Relaxed structures from a DFT study of interstitial H in amorphous In-Ga-Zn oxide (In:Ga:Zn = 4:1:1)

They can include metastable forms and reference structures, such as a clean host or a free molecule. Learned potentials proposed many of the starting structures, and made any amorphous part.

A periodic cell (Ga12HIn48O102Zn12, charge +1), relaxed in HSE06:
175
Lattice="13.239 0 0 0 13.239 0 0 0 13.239" pbc="T T T"
Zn 8.15 1.698 0.208
O 6.952 5.534 0.254
O 11.093 5.055 0.441
O 10.655 10.924 0.352
O 5.796 8.238 0.608
O 1.68 1.975 0.678
O 9.065 7.37 0.677
O 3.492 10.107 0.748
In 0.711 3.904 0.778
O 6.623 11.915 0.85
O 3.867 13.225 0.777
O 11.795 8.322 0.895
O 8.97 0.036 1.144
In 5.161 4.703 1.073
O 0.364 6.029 1.145
Ga 11.781 6.552 1.136
In 3.667 8.014 1.108
In 13.018 0.854 1.393
In 0.181 9.495 1.482
In 4.678 11.505 1.544
O 7.05 2.265 1.694
In 7.262 7.228 1.749
O 3.607 5.946 1.877
O 4.399 2.972 2.034
O 8.987 4.569 1.997
O 12.573 2.798 2.121
In 2.818 1.074 2.197
In 10.735 11.562 2.303
Ga 7.722 12.433 2.255
In 10.891 4.092 2.437
O 1.612 8.341 2.369
O 1.199 12.979 2.413
O 11.521 0.141 2.672
H 8.554 1.871 2.774
O 6.202 5.609 2.832
Ga 5.734 1.777 2.85
O 12.474 10.617 2.922
O 11.473 6.084 2.969
O 1.239 4.455 3.1
O 4.174 8.314 3.147
O 8.888 11.204 3.054
Zn 3.074 3.78 3.208
In 0.912 6.496 3.198
In 7.627 4.141 3.399
O 7.359 8.53 3.389
O 5.152 11.102 3.441
O 4.413 0.635 3.513
O 9.026 2.18 3.572
O 6.97 0.066 3.697
In 4.404 6.3 3.9
O 2.257 2.105 4.045
In 10.9 1.38 4.205
In 0.236 3.009 4.235
In 0.324 12.337 4.155
In 2.49 8.941 4.282
O 6.464 2.66 4.39
Ga 11.184 7.129 4.433
In 5.591 9.22 4.373
O 11.302 3.507 4.452
O 12.953 7.705 4.452
O 10.43 8.816 4.597
In 8.557 9.762 4.556
O 12.852 1.102 4.845
O 3.931 4.451 4.774
O 2.352 6.852 4.832
Ga 5.826 12.191 4.83
O 1.215 10.423 4.858
O 8.258 5.231 5.048
In 12.441 9.679 4.994
Ga 3.334 0.778 5.076
In 7.889 1.285 5.349
O 5.422 7.304 5.425
O 6.781 10.648 5.409
O 11.992 11.652 5.424
O 1.819 13.023 5.553
O 9.821 0.548 5.721
Zn 5.306 3.445 5.686
O 3.835 9.677 5.704
O 4.313 12.557 5.888
O 10.751 6.559 6.142
Zn 2.747 3.487 6.231
In 9.845 4.631 6.228
Zn 2.665 11.231 6.29
O 4.058 1.99 6.357
O 0.823 3.093 6.353
In 6.985 6.253 6.402
O 9.187 10.534 6.498
O 6.785 13.154 6.483
O 8.631 2.793 6.714
Ga 2.125 6.414 6.655
O 7.962 8.055 6.735
In 0.547 0.927 6.781
In 10.511 12.116 6.785
O 0.38 5.83 6.953
O 12.075 9 7.041
O 6.027 4.39 7.145
Zn 4.532 8.387 7.063
In 9.915 8.6 7.121
Zn 7.314 11.069 7.293
O 11.337 3.702 7.395
O 3.014 4.982 7.351
Zn 12.322 7.097 7.357
In 5.046 0.511 7.572
Ga 13.122 4.16 7.589
O 2.673 7.86 7.621
O 11.975 0.568 7.683
In 10.27 1.917 7.736
O 1.505 11.293 7.899
O 8.652 5.315 7.997
O 5.662 6.925 8.081
O 5.769 9.784 8.132
O 1.868 1.075 8.326
O 9.575 0.069 8.449
In 7.475 3.545 8.452
In 13.066 10.313 8.502
In 4.598 5.195 8.647
O 11.061 11.008 8.583
In 7.041 8.267 8.819
O 6.31 1.627 8.925
O 4.137 12.568 8.954
O 11.416 7.028 9.108
O 9.086 8.556 9.144
O 7.681 11.483 9.25
O 0.463 3.928 9.299
O 8.956 2.417 9.527
Zn 1.896 2.607 9.489
In 1.994 12.586 9.504
In 7.888 0.36 9.643
In 9.723 5.978 9.631
In 11.416 12.972 9.561
In 2.466 8.002 9.676
O 0.47 8.71 9.707
In 4.952 10.863 9.694
O 3.535 3.517 9.995
O 6.166 4.368 9.962
In 9.465 10.403 9.998
O 3.378 6.24 10.1
O 13.131 11.885 10.16
O 3.308 9.725 10.289
Zn 5.241 2.586 10.456
O 10.847 4.434 10.474
Ga 12.227 7.953 10.5
O 11.447 1.584 10.563
O 6.377 7.921 10.809
O 1.403 1.399 10.997
Ga 10.079 2.844 10.958
In 12.821 4.661 11.036
O 10.315 12.013 11.117
O 11.168 9.284 11.248
Ga 3.182 4.842 11.283
O 8.532 5.914 11.265
O 2.587 12.17 11.441
In 6.423 5.911 11.466
O 12.79 6.653 11.634
O 5.574 11.102 11.638
O 4.843 1.259 11.74
Ga 12.945 1.526 11.669
O 7.739 0.306 11.764
In 12.219 11.335 12.038
O 8.458 10.05 12.089
O 1.605 4.835 12.202
In 2.516 10.231 12.176
In 2.915 0.784 12.319
O 4.674 4.94 12.312
In 6.466 9.374 12.293
Zn 5.875 12.958 12.297
O 9.158 3.024 12.517
O 12.717 3.147 12.47
O 2.511 8.042 12.556
Zn 1.181 6.759 12.716
In 8.914 12.052 12.698
O 12.573 0.101 12.795
O 0.54 10.359 12.934
In 10.061 8.922 13.052
In 9.048 5.124 13.162

A periodic cell (Ga12HIn48O102Zn12, charge +1), relaxed in r2SCAN:
175
Lattice="13.239 0 0 0 13.239 0 0 0 13.239" pbc="T T T"
O 6.979 5.46 0.209
O 8.859 7.541 0.363
O 10.679 10.963 0.378
O 11.112 5.093 0.476
O 5.859 8.061 0.586
O 7.006 11.184 0.679
O 1.742 1.967 0.777
In 0.781 3.905 0.795
O 3.43 9.992 0.772
In 4.859 11.401 0.815
O 3.963 13.222 0.818
O 9.069 0.088 1.045
Zn 8.704 2.04 1.004
In 3.774 7.855 0.975
O 11.742 8.331 0.968
In 5.333 4.417 1.092
O 0.489 6.002 1.14
Ga 11.936 6.566 1.067
In 13.038 0.953 1.425
In 13.231 9.662 1.603
O 6.917 2.807 1.735
O 3.67 5.728 1.816
In 7.392 7.008 1.796
H 7.838 0.34 2.088
O 8.965 5.326 2.138
O 4.37 2.647 2.165
O 12.633 2.907 2.197
In 10.463 11.896 2.193
In 2.91 0.901 2.334
O 1.471 8.383 2.308
O 1.171 12.966 2.439
In 10.82 4.236 2.467
Ga 7.223 11.518 2.484
O 7.046 0.158 2.679
O 11.599 0.229 2.791
O 9.465 2.61 2.814
Ga 5.867 1.653 2.862
O 6.199 5.508 2.897
O 5.482 11.046 2.942
O 11.739 6.135 2.996
O 4.165 8.216 3.027
O 12.243 10.777 3.033
Zn 3.098 3.729 3.183
In 0.864 6.531 3.247
O 8.839 11.089 3.165
In 7.771 4.064 3.312
O 1.319 4.507 3.283
O 7.44 8.512 3.303
O 4.533 0.316 3.817
In 4.398 6.228 3.848
In 2.475 9.066 4.045
O 2.306 2.051 4.08
In 10.755 1.597 4.167
In 5.653 9.097 4.17
In 0.114 12.491 4.162
In 0.236 3.055 4.31
O 6.685 2.339 4.499
Ga 11.292 7.14 4.478
O 11.288 3.693 4.584
O 13.028 7.785 4.591
O 4.056 4.357 4.74
O 10.473 8.799 4.701
In 8.545 9.639 4.674
Ga 5.022 11.764 4.737
O 2.434 6.973 4.772
O 1.197 10.469 4.85
O 12.703 1.233 4.992
In 12.43 9.766 5.047
O 8.28 5.084 5.066
O 3.93 10.186 5.107
O 9.574 0.291 5.244
Ga 3.314 0.827 5.228
O 6.618 10.807 5.256
O 5.407 7.348 5.41
O 1.737 13.083 5.545
Zn 5.467 3.366 5.617
O 12.14 11.723 5.741
In 7.853 1.196 5.865
Zn 2.856 3.605 6.21
In 9.969 4.596 6.194
O 10.807 6.569 6.176
O 4.192 12.573 6.23
Zn 2.435 11.297 6.274
O 4.112 2.058 6.416
O 0.952 3.127 6.433
In 7.088 6.23 6.365
O 7.994 8.148 6.499
O 9.133 10.58 6.493
Ga 2.188 6.571 6.581
In 10.415 12.222 6.727
In 0.603 0.979 6.888
O 8.873 2.736 6.867
O 0.492 5.925 6.97
Zn 4.676 8.254 7.048
O 6.098 4.358 7.1
In 9.968 8.61 7.058
O 12.109 9.018 7.107
Zn 7.195 11.07 7.172
O 6.878 13.151 7.166
O 3.114 5.156 7.259
Zn 12.368 7.119 7.407
O 11.47 3.905 7.542
O 2.796 8.037 7.526
Ga 0.039 4.258 7.639
In 4.848 0.611 7.837
O 12.065 0.766 7.862
O 8.699 5.361 7.94
O 5.68 9.702 8.008
O 1.543 11.331 7.989
O 5.844 6.893 8.058
In 10.499 2.196 8.22
O 9.604 0.204 8.318
O 2.175 0.99 8.339
In 7.525 3.611 8.515
In 13.052 10.356 8.533
In 4.665 5.196 8.604
O 11.028 11.063 8.558
In 7.124 8.333 8.812
O 6.244 1.806 8.984
O 9.193 8.403 9.068
O 7.686 11.176 9.143
O 11.596 6.903 9.192
In 7.752 0.195 9.273
O 0.559 3.924 9.353
Zn 1.984 2.567 9.498
O 4.465 12.599 9.458
In 9.762 6.037 9.599
In 2.503 8.026 9.636
In 11.377 12.954 9.581
O 8.948 2.519 9.676
O 0.511 8.708 9.71
In 2.033 12.548 9.672
In 5.022 10.609 9.753
O 3.556 3.615 9.894
O 6.195 4.485 9.975
In 9.52 10.346 9.981
O 3.5 6.309 10.077
O 3.155 9.852 10.229
O 13.136 11.895 10.198
O 11.384 1.659 10.545
Zn 5.275 2.773 10.528
O 10.826 4.463 10.573
Ga 12.291 7.956 10.553
O 6.333 8.07 10.777
O 1.367 1.362 10.954
In 12.828 4.697 11.052
O 10.276 12.07 11.129
Ga 10.019 2.905 11.152
O 8.497 5.949 11.184
O 11.219 9.32 11.2
O 7.434 0.024 11.31
Ga 3.217 4.887 11.25
Zn 5.51 13.023 11.346
In 6.386 6.018 11.496
Ga 12.911 1.557 11.638
O 2.555 12.186 11.644
O 4.645 1.436 11.691
O 12.755 6.689 11.788
O 5.413 10.995 11.796
O 8.558 10.073 11.91
O 1.621 4.841 12.143
In 12.167 11.41 12.092
In 2.413 10.163 12.209
O 4.688 4.85 12.327
O 2.603 7.967 12.413
In 6.693 9.338 12.447
In 2.827 0.862 12.456
O 12.746 3.156 12.498
In 8.651 12.162 12.6
Zn 1.243 6.757 12.716
O 12.573 0.174 12.822
O 9.23 3.129 12.759
In 10.105 9.018 13.039
O 0.458 10.327 12.971
In 9.088 5.303 13.119

A periodic cell (Ga12HIn48O102Zn12, charge +1), relaxed in HSE06:
175
Lattice="13.239 0 0 0 13.239 0 0 0 13.239" pbc="T T T"
O 7.002 5.457 0.224
O 8.924 7.511 0.395
O 10.71 10.932 0.392
O 11.122 5.086 0.5
O 5.889 8.079 0.598
O 6.972 11.203 0.668
O 1.742 1.963 0.772
In 0.772 3.89 0.769
O 3.47 9.996 0.755
In 4.853 11.424 0.842
O 3.916 13.209 0.824
O 11.773 8.311 0.921
O 9.053 0.069 1.021
Zn 8.717 2.041 1.001
In 3.819 7.859 0.982
In 5.351 4.432 1.109
Ga 11.935 6.554 1.111
O 0.486 5.973 1.161
In 13.051 0.949 1.449
In 13.212 9.657 1.595
O 6.922 2.825 1.756
O 3.706 5.712 1.841
In 7.415 7.019 1.788
H 7.807 0.335 2.04
O 4.379 2.647 2.173
O 12.657 2.909 2.196
O 8.984 5.32 2.154
In 10.461 11.888 2.181
In 2.914 0.928 2.34
O 1.43 8.402 2.354
In 10.829 4.232 2.479
Ga 7.223 11.519 2.474
O 1.177 13 2.479
O 7.025 0.161 2.636
O 11.584 0.224 2.775
O 9.481 2.61 2.805
Ga 5.872 1.665 2.874
O 6.226 5.532 2.896
O 5.488 11.054 2.946
O 11.735 6.14 3.01
O 4.155 8.213 3.03
O 12.256 10.782 3.026
Zn 3.104 3.755 3.187
O 8.836 11.097 3.157
In 7.779 4.077 3.309
In 0.864 6.54 3.267
O 7.431 8.539 3.27
O 1.321 4.534 3.353
O 4.52 0.311 3.823
In 4.421 6.234 3.855
In 10.763 1.592 4.149
O 2.317 2.064 4.089
In 2.469 9.065 4.062
In 5.653 9.098 4.153
In 0.118 12.487 4.176
In 0.238 3.06 4.304
O 6.689 2.331 4.511
Ga 11.289 7.151 4.483
O 11.286 3.68 4.575
O 13.026 7.775 4.623
O 4.08 4.367 4.739
O 10.485 8.809 4.658
In 8.553 9.617 4.652
Ga 5.014 11.751 4.741
O 2.442 6.981 4.779
O 1.192 10.465 4.873
O 12.705 1.241 4.97
In 12.421 9.768 5.037
O 8.269 5.057 5.081
O 3.931 10.174 5.093
Ga 3.306 0.823 5.23
O 9.593 0.319 5.257
O 6.604 10.787 5.259
O 5.426 7.357 5.403
Zn 5.473 3.368 5.633
O 1.719 13.103 5.57
O 12.127 11.724 5.726
In 7.872 1.21 5.859
Zn 2.861 3.604 6.197
In 9.968 4.597 6.188
O 10.794 6.565 6.163
O 4.178 12.562 6.227
Zn 2.402 11.317 6.294
O 4.111 2.041 6.426
O 0.942 3.147 6.423
In 7.109 6.245 6.368
O 8.031 8.143 6.401
O 9.149 10.585 6.456
Ga 2.2 6.563 6.579
In 10.413 12.223 6.722
In 0.569 1.018 6.876
O 8.87 2.742 6.866
O 0.508 5.95 7.029
Zn 4.705 8.259 7.044
O 6.104 4.372 7.111
In 9.943 8.624 7.063
O 12.067 9.035 7.095
O 6.892 13.158 7.13
Zn 7.226 11.053 7.162
O 3.134 5.153 7.252
Zn 12.346 7.131 7.385
O 11.469 3.904 7.526
O 2.822 8.025 7.516
Ga 0.035 4.269 7.636
In 4.9 0.59 7.8
O 12.049 0.779 7.865
O 8.703 5.355 7.942
O 1.536 11.303 8.031
O 5.873 6.898 8.057
O 5.681 9.694 8.075
In 10.49 2.202 8.199
O 9.603 0.217 8.309
O 2.08 1.001 8.354
In 7.523 3.611 8.51
In 13.025 10.36 8.526
In 4.669 5.211 8.609
O 11.025 11.08 8.558
In 7.085 8.328 8.903
O 6.268 1.79 8.969
O 9.135 8.448 9.045
O 7.751 11.206 9.108
In 7.757 0.167 9.249
O 11.521 6.945 9.161
O 0.553 3.922 9.343
O 4.474 12.62 9.425
Zn 1.977 2.574 9.519
In 9.767 5.982 9.6
In 2.457 8.004 9.586
In 11.349 12.963 9.581
O 8.977 2.564 9.658
O 0.477 8.692 9.656
In 4.904 10.63 9.742
In 1.941 12.593 9.679
O 3.557 3.621 9.908
O 6.191 4.481 9.968
In 9.521 10.348 9.987
O 3.462 6.309 10.065
O 13.098 11.912 10.207
O 3.129 9.772 10.275
Zn 5.264 2.746 10.504
Ga 12.27 7.944 10.524
O 11.377 1.635 10.574
O 10.864 4.455 10.566
O 6.349 8.01 10.838
O 1.358 1.353 10.978
In 12.857 4.685 11.042
Ga 10.034 2.911 11.147
O 10.278 12.055 11.14
O 8.527 5.915 11.196
O 11.202 9.299 11.192
O 7.442 0.021 11.281
Ga 3.239 4.897 11.262
Zn 5.518 13.022 11.314
In 6.424 5.973 11.513
O 2.556 12.166 11.603
O 4.633 1.419 11.689
Ga 12.901 1.544 11.658
O 12.807 6.672 11.713
O 5.412 10.989 11.75
O 8.546 10.071 11.927
In 12.165 11.425 12.107
O 1.644 4.824 12.156
In 2.409 10.149 12.23
O 4.708 4.87 12.341
In 6.66 9.363 12.436
In 2.825 0.834 12.451
O 12.753 3.159 12.482
O 2.597 7.96 12.507
In 8.63 12.164 12.579
Zn 1.239 6.735 12.734
O 9.243 3.132 12.752
O 12.579 0.175 12.854
In 10.11 9.01 13.029
O 0.461 10.353 12.984
In 9.108 5.296 13.14

A periodic cell (Ga12HIn48O102Zn12, charge +1), relaxed in r2SCAN:
175
Lattice="13.239 0 0 0 13.239 0 0 0 13.239" pbc="T T T"
O 6.933 5.473 0.228
O 10.659 10.963 0.306
O 11.08 5.077 0.483
O 8.933 7.458 0.477
O 5.837 8.124 0.626
O 1.666 1.944 0.69
O 3.463 9.999 0.715
In 0.719 3.932 0.816
O 6.863 11.613 0.822
O 3.947 13.204 0.767
O 11.772 8.359 0.939
Zn 8.613 1.988 1.049
In 3.717 7.889 1.041
O 8.98 0.039 1.11
In 5.248 4.479 1.096
O 0.42 6.043 1.13
Ga 11.853 6.575 1.091
In 4.811 11.391 1.23
In 13.088 0.962 1.481
In 0.182 9.537 1.519
O 6.887 2.669 1.768
O 3.618 5.808 1.823
In 7.347 7.04 1.832
O 4.318 2.791 2.11
O 8.918 5.251 2.136
In 2.898 1.008 2.227
O 12.567 2.878 2.184
Ga 7.79 12.347 2.246
O 1.595 8.309 2.335
In 10.758 11.595 2.255
O 1.225 12.952 2.398
In 10.769 4.201 2.477
O 11.574 0.161 2.645
O 9.432 2.555 2.839
O 6.16 5.477 2.879
Ga 5.804 1.732 2.957
O 11.656 6.12 2.986
O 12.467 10.65 2.981
O 8.95 11.158 3.04
O 4.181 8.228 3.088
Zn 3.046 3.756 3.206
O 1.246 4.461 3.152
In 0.861 6.496 3.236
O 4.935 10.998 3.229
In 7.723 4.054 3.336
O 7.378 8.489 3.378
O 6.91 0.062 3.564
O 4.453 0.56 3.641
In 4.396 6.236 3.87
In 10.79 1.506 4.083
O 2.226 2.057 4.054
In 2.514 8.956 4.193
In 0.287 12.386 4.164
In 0.195 3.047 4.3
In 5.591 9.192 4.296
Ga 11.227 7.152 4.446
O 6.618 2.509 4.53
O 12.992 7.746 4.545
In 8.532 9.763 4.545
Ga 5.537 12.178 4.488
O 11.279 3.631 4.578
O 10.447 8.834 4.643
O 3.951 4.374 4.778
O 2.373 6.85 4.813
O 1.25 10.447 4.827
O 12.747 1.136 4.87
Ga 3.294 0.808 5.142
O 8.253 5.121 5.06
In 12.475 9.711 5.051
O 6.703 10.809 5.221
O 9.64 0.279 5.253
O 5.41 7.29 5.395
In 7.834 1.142 5.641
O 3.851 9.688 5.643
O 12.114 11.678 5.619
O 1.811 13.012 5.584
Zn 5.363 3.414 5.667
O 4.381 12.584 5.919
O 10.743 6.57 6.141
Zn 2.77 3.526 6.234
In 9.912 4.579 6.179
Zn 2.64 11.184 6.262
O 4.053 2.011 6.391
O 0.852 3.083 6.409
In 7.005 6.234 6.352
O 9.133 10.564 6.46
Ga 2.131 6.463 6.637
O 7.928 8.107 6.632
In 10.438 12.195 6.715
In 0.539 0.92 6.811
O 8.784 2.691 6.795
O 0.4 5.843 6.939
Zn 4.534 8.363 7.005
In 9.905 8.607 7.027
O 6.037 4.376 7.127
O 12.078 8.97 7.085
O 6.942 13.145 7.064
Zn 7.201 11.047 7.165
O 2.995 5.021 7.355
Zn 12.303 7.065 7.372
O 11.384 3.851 7.536
Ga 13.192 4.197 7.644
O 2.683 7.894 7.628
In 4.952 0.536 7.66
O 11.976 0.684 7.754
O 1.522 11.271 7.887
O 8.662 5.319 7.951
O 5.688 6.915 8.041
O 5.74 9.732 8.017
In 10.394 2.119 8.107
O 9.586 0.139 8.347
O 1.958 1.007 8.329
In 7.478 3.572 8.466
In 13.054 10.305 8.48
O 11.02 11.016 8.548
In 4.605 5.201 8.626
In 7.071 8.258 8.769
O 6.223 1.748 8.934
O 9.159 8.415 9.095
O 4.233 12.529 9.109
O 11.559 6.858 9.177
O 7.656 11.271 9.175
In 7.745 0.234 9.302
O 0.464 3.878 9.368
Zn 1.927 2.557 9.468
In 2.06 12.495 9.525
In 11.377 12.927 9.548
O 8.903 2.467 9.641
In 9.712 6.008 9.603
In 2.497 7.992 9.709
In 5.054 10.731 9.688
O 0.491 8.733 9.763
O 3.507 3.531 9.953
O 6.153 4.421 9.959
In 9.445 10.345 9.955
O 3.453 6.245 10.138
O 3.245 9.811 10.2
O 13.123 11.86 10.158
Zn 5.244 2.678 10.469
Ga 12.264 7.919 10.514
O 11.344 1.603 10.566
O 10.772 4.427 10.571
O 6.332 7.969 10.768
O 1.346 1.373 10.99
Ga 9.949 2.875 11.127
In 12.763 4.711 11.056
O 10.303 12.016 11.123
O 8.476 5.894 11.213
O 11.175 9.268 11.206
Ga 3.174 4.817 11.285
O 7.568 0.095 11.386
In 6.359 5.938 11.481
O 2.523 12.181 11.52
Ga 12.91 1.661 11.556
O 4.724 1.327 11.674
O 5.478 11.025 11.722
O 12.729 6.684 11.771
Zn 5.728 12.984 11.822
In 12.164 11.143 11.936
O 8.477 10.044 11.977
In 2.512 10.198 12.146
O 1.572 4.823 12.177
O 4.66 4.804 12.333
In 2.864 0.803 12.369
O 2.558 7.992 12.419
In 6.549 9.31 12.364
O 12.671 3.169 12.513
In 8.696 12.098 12.603
Zn 1.22 6.752 12.709
O 12.358 0.217 12.813
O 9.21 3.046 12.774
H 11.394 0.332 12.858
O 0.535 10.39 12.949
In 9.044 5.245 13.15
In 10.051 8.976 13.055

A periodic cell (Ga12HIn48O102Zn12, charge +1), relaxed in HSE06:
175
Lattice="13.239 0 0 0 13.239 0 0 0 13.239" pbc="T T T"
O 6.948 5.473 0.234
O 10.671 10.951 0.302
O 11.076 5.072 0.506
O 8.97 7.448 0.496
O 5.869 8.145 0.619
O 1.651 1.947 0.707
O 3.531 10.009 0.674
In 0.706 3.925 0.816
O 6.801 11.726 0.794
O 3.873 13.198 0.784
O 11.778 8.342 0.915
Zn 8.622 1.999 1.049
In 3.757 7.909 1.046
O 8.986 0.039 1.08
In 5.247 4.515 1.103
Ga 11.838 6.566 1.125
O 0.404 6.026 1.151
In 4.788 11.431 1.269
In 13.094 0.966 1.517
In 0.158 9.527 1.519
O 6.894 2.672 1.787
O 3.647 5.837 1.836
In 7.362 7.058 1.821
O 4.323 2.825 2.109
O 8.924 5.243 2.149
In 2.887 1.05 2.233
O 12.575 2.886 2.194
In 10.761 11.607 2.237
Ga 7.781 12.38 2.216
O 1.566 8.332 2.369
O 1.224 12.984 2.449
In 10.768 4.198 2.493
O 11.548 0.174 2.628
O 9.441 2.559 2.843
O 6.177 5.504 2.871
Ga 5.798 1.755 2.966
O 11.633 6.122 2.999
O 12.455 10.655 2.968
O 8.94 11.174 2.989
O 4.17 8.246 3.096
Zn 3.048 3.778 3.223
O 1.242 4.48 3.185
In 0.858 6.509 3.244
O 4.955 11.007 3.239
In 7.718 4.067 3.334
O 7.38 8.505 3.372
O 6.911 0.065 3.563
O 4.449 0.582 3.621
In 4.411 6.252 3.866
In 10.796 1.508 4.077
O 2.236 2.077 4.073
In 2.506 8.953 4.21
In 0.3 12.38 4.191
In 0.19 3.057 4.298
In 5.593 9.196 4.289
Ga 11.211 7.159 4.449
O 6.622 2.515 4.535
O 12.974 7.745 4.549
In 8.543 9.793 4.5
Ga 5.564 12.18 4.492
O 11.278 3.623 4.579
O 10.434 8.837 4.617
O 3.975 4.397 4.778
O 2.369 6.856 4.813
O 1.233 10.44 4.835
O 12.754 1.143 4.857
In 12.454 9.712 5.036
Ga 3.3 0.806 5.136
O 8.232 5.104 5.079
O 6.712 10.793 5.216
O 9.652 0.304 5.264
O 5.423 7.299 5.385
In 7.846 1.159 5.63
O 3.849 9.693 5.636
O 12.096 11.676 5.597
O 1.81 13.026 5.609
Zn 5.366 3.415 5.681
O 4.393 12.595 5.893
O 10.72 6.57 6.132
Zn 2.774 3.523 6.223
In 9.898 4.583 6.184
Zn 2.623 11.18 6.27
O 4.054 2.001 6.397
O 0.844 3.102 6.4
In 6.993 6.228 6.361
O 9.144 10.561 6.419
Ga 2.134 6.45 6.631
O 7.922 8.073 6.676
In 10.434 12.195 6.707
In 0.525 0.955 6.802
O 8.779 2.693 6.794
O 0.405 5.861 6.98
Zn 4.548 8.367 6.997
In 9.878 8.616 7.031
O 6.946 13.156 7.021
O 6.039 4.375 7.146
O 12.042 8.979 7.067
Zn 7.219 11.042 7.161
O 3.011 5.017 7.347
Zn 12.276 7.07 7.359
O 11.38 3.851 7.521
In 4.98 0.52 7.635
Ga 13.185 4.204 7.644
O 2.694 7.886 7.602
O 11.976 0.705 7.757
O 1.512 11.233 7.907
O 8.668 5.291 7.971
O 5.681 6.907 8.044
In 10.387 2.122 8.081
O 5.748 9.729 8.052
O 9.599 0.15 8.335
O 1.882 1.013 8.356
In 7.473 3.561 8.473
In 13.028 10.3 8.468
O 11.025 11.039 8.533
In 4.6 5.205 8.638
In 7.066 8.244 8.78
O 6.237 1.718 8.931
O 4.176 12.509 9.026
O 9.138 8.477 9.087
O 7.707 11.308 9.133
O 11.502 6.882 9.161
In 7.767 0.229 9.292
O 0.462 3.882 9.362
Zn 1.913 2.557 9.503
In 2.02 12.502 9.507
In 11.379 12.936 9.542
O 8.927 2.478 9.627
In 9.729 5.936 9.611
In 2.458 7.976 9.653
O 0.464 8.712 9.716
In 4.968 10.734 9.663
In 9.442 10.366 9.945
O 3.507 3.524 9.981
O 6.144 4.404 9.958
O 3.392 6.236 10.121
O 3.244 9.735 10.24
O 13.105 11.856 10.159
Zn 5.23 2.638 10.462
Ga 12.25 7.903 10.497
O 11.347 1.567 10.611
O 10.813 4.393 10.561
O 6.374 7.913 10.776
O 1.345 1.364 11.031
Ga 9.965 2.86 11.126
In 12.792 4.69 11.058
O 10.321 11.993 11.114
O 8.51 5.851 11.225
O 11.185 9.254 11.216
Ga 3.185 4.824 11.299
O 7.617 0.094 11.37
In 6.4 5.899 11.483
O 2.528 12.145 11.478
Ga 12.908 1.64 11.598
O 5.526 11.011 11.639
O 4.729 1.269 11.67
O 12.771 6.661 11.715
In 12.169 11.119 11.926
Zn 5.795 12.962 11.851
O 8.472 10.05 11.996
O 1.591 4.807 12.203
In 2.5 10.174 12.158
O 4.673 4.838 12.339
In 6.534 9.301 12.32
In 2.868 0.753 12.357
O 12.682 3.172 12.513
O 2.546 7.992 12.512
In 8.726 12.099 12.586
Zn 1.217 6.732 12.728
O 9.215 3.049 12.764
O 12.373 0.215 12.857
H 11.413 0.318 12.904
In 10.051 8.973 13.046
O 0.533 10.392 12.963
In 9.052 5.231 13.171
